Relaxed point defects in Hf3GeN (Cmcm)

Each is one defect in a periodic cell, named by the atoms that it adds and removes. Nearby atoms may have rearranged, and its site needn't be the most stable one. Unless it was free, the lattice is the bulk crystal's, which may come from another functional.

One N vacancy (Ge12Hf36N11), relaxed in r2SCAN:
59
Lattice="-10.3081 0 0 5.154 5.5143 8.5076 0 22.057 17.0151" pbc="T T T"
N -6.818 0 0
N -3.49 0 0
Ge -8.585 2.719 2.143
Ge -5.154 2.731 2.136
Ge -1.723 2.719 2.143
Hf -6.866 4.081 3.832
Hf -3.442 4.081 3.832
Hf 0 4.076 3.798
N -8.592 5.517 4.26
N -5.154 5.509 4.3
N -1.717 5.517 4.26
Hf -1.705 4.889 6.378
Hf 1.705 4.889 6.378
Ge -5.154 8.247 6.431
Hf -5.154 4.923 6.461
Hf 0 6.962 8.05
Hf -6.982 6.982 8.075
Hf -3.326 6.982 8.075
N -6.866 11.029 8.508
N -3.442 11.029 8.508
N 0 11.029 8.508
Hf -1.727 9.578 8.948
Hf 1.727 9.578 8.948
Hf -5.154 9.567 8.96
Hf 0 11.623 10.642
Hf -6.856 11.657 10.636
Hf -3.452 11.657 10.636
Ge -8.602 13.718 10.646
Ge -1.706 13.718 10.646
Hf -6.878 15.091 12.319
Hf -3.43 15.091 12.319
Hf 0 15.093 12.317
Hf -5.154 12.478 13.205
Hf -1.724 12.48 13.204
Hf 1.724 12.48 13.204
Ge -3.448 13.853 14.877
Ge 3.448 13.853 14.877
Hf -5.154 15.948 14.881
Hf -1.702 15.914 14.887
Hf 1.702 15.914 14.887
Hf -6.881 17.993 16.575
Hf -3.428 17.993 16.575
Hf 0 18.004 16.563
Hf -1.828 20.59 17.448
Hf 1.828 20.59 17.448
Hf -5.154 20.609 17.473
Ge 0 19.324 19.092
Hf 0 22.648 19.062
Hf -6.859 22.682 19.144
Hf -3.449 22.682 19.144
N 0 22.063 21.223
N -3.438 22.054 21.263
N 3.438 22.054 21.263
Hf -5.154 23.495 21.725
Hf -1.712 23.49 21.691
Hf 1.712 23.49 21.691
Ge 0 24.84 23.387
Ge -3.431 24.853 23.38
Ge 3.431 24.853 23.38
